Relaxed crystal structures

Ti2ON2 (P1), relaxed in HSE06:
{"group": "P1", "cell": {"a": 8.105, "b": 8.132, "c": 8.146, "alpha": 109.54, "beta": 109.42, "gamma": 109.26}, "sites": [["Ti", "1a", 0, 0, 0], ["Ti", "1a", 0.0074, 0.4925, 0.5027], ["Ti", "1a", 0.0473, 0.6963, 0.242], ["Ti", "1a", 0.219, 0.1698, 0.4536], ["Ti", "1a", 0.26, 0.466, 0.2209], ["Ti", "1a", 0.2703, 0.9569, 0.7085], ["Ti", "1a", 0.3018, 0.745, 0.9561], ["Ti", "1a", 0.4667, 0.2078, 0.1695], ["Ti", "1a", 0.4907, 0.9081, 0.4085], ["Ti", "1a", 0.5166, 0.4226, 0.9133], ["Ti", "1a", 0.5468, 0.7079, 0.7506], ["Ti", "1a", 0.717, 0.6667, 0.4664], ["Ti", "1a", 0.7433, 0.957, 0.1985], ["Ti", "1a", 0.7563, 0.4656, 0.7048], ["Ti", "1a", 0.7949, 0.2538, 0.9627], ["Ti", "1a", 0.9712, 0.2171, 0.6634], ["O", "1a", 0.0277, 0.2175, 0.9294], ["O", "1a", 0.2062, 0.9505, 0.93], ["O", "1a", 0.21, 0.1887, 0.717], ["O", "1a", 0.4885, 0.4642, 0.1655], ["O", "1a", 0.7138, 0.181, 0.6686], ["O", "1a", 0.7642, 0.9158, 0.4416], ["O", "1a", 0.9802, 0.7347, 0.4738], ["O", "1a", 0.9817, 0.9065, 0.1953], ["N", "1a", 0.0205, 0.4472, 0.2453], ["N", "1a", 0.0321, 0.4907, 0.7565], ["N", "1a", 0.2447, 0.6803, 0.1583], ["N", "1a", 0.2623, 0.2258, 0.2514], ["N", "1a", 0.2948, 0.7259, 0.6985], ["N", "1a", 0.3055, 0.9668, 0.4835], ["N", "1a", 0.4816, 0.6888, 0.478], ["N", "1a", 0.4806, 0.4144, 0.6596], ["N", "1a", 0.5217, 0.6824, 0.9848], ["N", "1a", 0.5284, 0.1815, 0.9385], ["N", "1a", 0.5293, 0.0058, 0.2143], ["N", "1a", 0.7147, 0.4122, 0.4328], ["N", "1a", 0.7512, 0.9976, 0.9768], ["N", "1a", 0.7958, 0.5076, 0.9826], ["N", "1a", 0.8102, 0.7336, 0.7479], ["N", "1a", 0.9925, 0.2293, 0.4348]]}

Ba2OBr2 (Ibam), relaxed in HSE06:
{"group": "Ibam", "cell": {"a": 7.426, "b": 13.034, "c": 6.618}, "sites": [["Ba", "8j", 0.1863, 0.0963, 0], ["O", "4a", 0, 0, 0.25], ["Br", "8j", 0.1472, 0.3529, 0]]}

La2OSe2 (P21/c), relaxed in HSE06:
{"group": "P2_1/c", "cell": {"a": 8.988, "b": 7.468, "c": 7.435, "beta": 99.45}, "sites": [["La", "4e", 0.0755, 0.1443, 0.3235], ["La", "4e", 0.356, 0.552, 0.2444], ["O", "4e", 0.1143, 0.0842, 0.6481], ["Se", "4e", 0.1767, 0.6344, 0.562], ["Se", "4e", 0.4221, 0.2244, 0.4722]]}

Sc2OSe2 (C2/m), relaxed in HSE06:
{"group": "C2/m", "cell": {"a": 11.829, "b": 5.412, "c": 7.374, "beta": 120.71}, "sites": [["Sc", "4i", 0.0241, 0, 0.3169], ["Sc", "4i", 0.3074, 0, 0.8794], ["O", "4i", 0.1267, 0, 0.6313], ["Se", "4i", 0.1796, 0, 0.1072], ["Se", "4i", 0.4609, 0, 0.7187]]}

Sn2OI2 (C2/m), relaxed in HSE06:
{"group": "C2/m", "cell": {"a": 13.198, "b": 6.495, "c": 9.646, "beta": 125.84}, "sites": [["Sn", "4i", 0.0585, 0, 0.3854], ["Sn", "4i", 0.2956, 0, 0.8651], ["O", "4i", 0.1155, 0, 0.6433], ["I", "4i", 0.1874, 0, 0.084], ["I", "4i", 0.4029, 0, 0.6338]]}

Sm2OS2 (P21/c), relaxed in HSE06:
{"group": "P2_1/c", "cell": {"a": 8.433, "b": 7.059, "c": 6.985, "beta": 98.91}, "sites": [["Sm", "4e", 0.0787, 0.1392, 0.3174], ["Sm", "4e", 0.3616, 0.5548, 0.249], ["O", "4e", 0.1171, 0.0873, 0.6493], ["S", "4e", 0.1775, 0.6399, 0.5683], ["S", "4e", 0.423, 0.2239, 0.4707]]}

Er2OS2 (P21/c), relaxed in HSE06:
{"group": "P2_1/c", "cell": {"a": 8.181, "b": 6.797, "c": 6.788, "beta": 99.46}, "sites": [["Er", "4e", 0.0752, 0.1455, 0.3239], ["Er", "4e", 0.3604, 0.5534, 0.2501], ["O", "4e", 0.1164, 0.0869, 0.6498], ["S", "4e", 0.1809, 0.6317, 0.5788], ["S", "4e", 0.4251, 0.2228, 0.4695]]}

Ba2OI2 (Ibam), relaxed in HSE06:
{"group": "Ibam", "cell": {"a": 7.69, "b": 14.019, "c": 6.802}, "sites": [["Ba", "8j", 0.1724, 0.0919, 0], ["O", "4a", 0, 0, 0.25], ["I", "8j", 0.1566, 0.3503, 0]]}

Pb2OF2 (P42/nmc), relaxed in HSE06:
{"group": "P4_2/nmc", "origin": 2, "cell": {"a": 8.296, "c": 5.772}, "sites": [["Pb", "8g", 0.25, 0.0301, 0.048], ["O", "4d", 0.25, 0.25, 0.3276], ["F", "8f", 0.5359, 0.4641, 0.25]]}

Ge2ON2 (Cmc21), relaxed in HSE06:
{"group": "Cmc2_1", "cell": {"a": 9.355, "b": 5.79, "c": 5.132}, "sites": [["Ge", "8b", 0.1758, 0.1533, 0], ["O", "4a", 0, 0.2336, 0.0763], ["N", "8b", 0.2113, 0.1268, 0.6525]]}

Hg2OBr2 (P-1), relaxed in HSE06:
{"group": "P-1", "cell": {"a": 4.286, "b": 7.757, "c": 10.068, "alpha": 75.26, "beta": 80.59, "gamma": 78.37}, "sites": [["Hg", "2i", 0.1054, 0.0744, 0.1674], ["Hg", "2i", 0.2872, 0.8025, 0.4872], ["O", "2i", 0.0356, 0.0414, 0.6378], ["Br", "2i", 0.2271, 0.2393, 0.9329], ["Br", "2i", 0.3528, 0.3904, 0.3519]]}

Si2ON2 (Cmc21), relaxed in HSE06:
{"group": "Cmc2_1", "cell": {"a": 8.888, "b": 5.507, "c": 4.858}, "sites": [["Si", "8b", 0.1771, 0.1502, 0], ["O", "4a", 0, 0.2074, 0.0488], ["N", "8b", 0.2197, 0.1235, 0.6558]]}

Hg2OF2 (C2/m), relaxed in HSE06:
{"group": "C2/m", "cell": {"a": 7.433, "b": 6.805, "c": 6.855, "beta": 108.45}, "sites": [["Hg", "4e", 0.25, 0.25, 0], ["Hg", "4i", 0.2479, 0, 0.5469], ["O", "4i", 0.304, 0, 0.8663], ["F", "4h", 0, 0.2748, 0.5], ["F", "4i", 0.1451, 0, 0.2261]]}
